Relaxed structures: CsLaSe2

In CsLaSe2, every La atom was replaced by Sc or Y. Each began in the structure of CsLaSe2, and the atoms and the lattice relaxed within its symmetry.

CsLaSe2 (R-3m), relaxed in r2SCAN-L (VASP):
{"group": "R-3m", "cell": {"a": 4.471, "c": 24.986}, "sites": [["Cs", "3a", 0, 0, 0], ["La", "3b", 0, 0, 0.5], ["Se", "6c", 0, 0, 0.2308]]}

CsLaSe2 (R-3m), relaxed in vdW-DF-C09 (SIESTA):
{"group": "R-3m", "cell": {"a": 4.43, "c": 24.673}, "sites": [["Cs", "3a", 0, 0, 0], ["La", "3b", 0, 0, 0.5], ["Se", "6c", 0, 0, 0.232]]}

CsScSe2 (R-3m), relaxed in r2SCAN-L (VASP):
{"group": "R-3m", "cell": {"a": 4.04, "c": 24.718}, "sites": [["Cs", "3a", 0, 0, 0], ["Sc", "3b", 0, 0, 0.5], ["Se", "6c", 0, 0, 0.2257]]}

CsScSe2 (R-3m), relaxed in vdW-DF-C09 (SIESTA):
{"group": "R-3m", "cell": {"a": 3.991, "c": 24.473}, "sites": [["Cs", "3a", 0, 0, 0], ["Sc", "3b", 0, 0, 0.5], ["Se", "6c", 0, 0, 0.2268]]}

CsYSe2 (R-3m), relaxed in r2SCAN-L (VASP):
{"group": "R-3m", "cell": {"a": 4.235, "c": 24.962}, "sites": [["Cs", "3a", 0, 0, 0], ["Se", "6c", 0, 0, 0.2287], ["Y", "3b", 0, 0, 0.5]]}

CsYSe2 (R-3m), relaxed in vdW-DF-C09 (SIESTA):
{"group": "R-3m", "cell": {"a": 4.184, "c": 24.682}, "sites": [["Cs", "3a", 0, 0, 0], ["Se", "6c", 0, 0, 0.2297], ["Y", "3b", 0, 0, 0.5]]}

CsYSe2 (R-3m), held on the lattice of CsLaSe2, relaxed in r2SCAN (VASP):
{"group": "R-3m", "cell": {"a": 4.485, "c": 25.131}, "sites": [["Cs", "3a", 0, 0, 0], ["Se", "6c", 0, 0, 0.2257], ["Y", "3b", 0, 0, 0.5]]}

CsYSe2 (R-3m), held on the lattice of CsLaSe2, relaxed in PBEsol (VASP):
{"group": "R-3m", "cell": {"a": 4.429, "c": 24.683}, "sites": [["Cs", "3a", 0, 0, 0], ["Se", "6c", 0, 0, 0.2262], ["Y", "3b", 0, 0, 0.5]]}

CsYSe2 (R-3m), held on the lattice of CsLaSe2, relaxed in r2SCAN-L (VASP):
{"group": "R-3m", "cell": {"a": 4.471, "c": 24.986}, "sites": [["Cs", "3a", 0, 0, 0], ["Se", "6c", 0, 0, 0.226], ["Y", "3b", 0, 0, 0.5]]}

CsYSe2 (R-3m), held on the lattice of CsLaSe2, relaxed in vdW-DF-C09 (SIESTA):
{"group": "R-3m", "cell": {"a": 4.43, "c": 24.673}, "sites": [["Cs", "3a", 0, 0, 0], ["Se", "6c", 0, 0, 0.227], ["Y", "3b", 0, 0, 0.5]]}
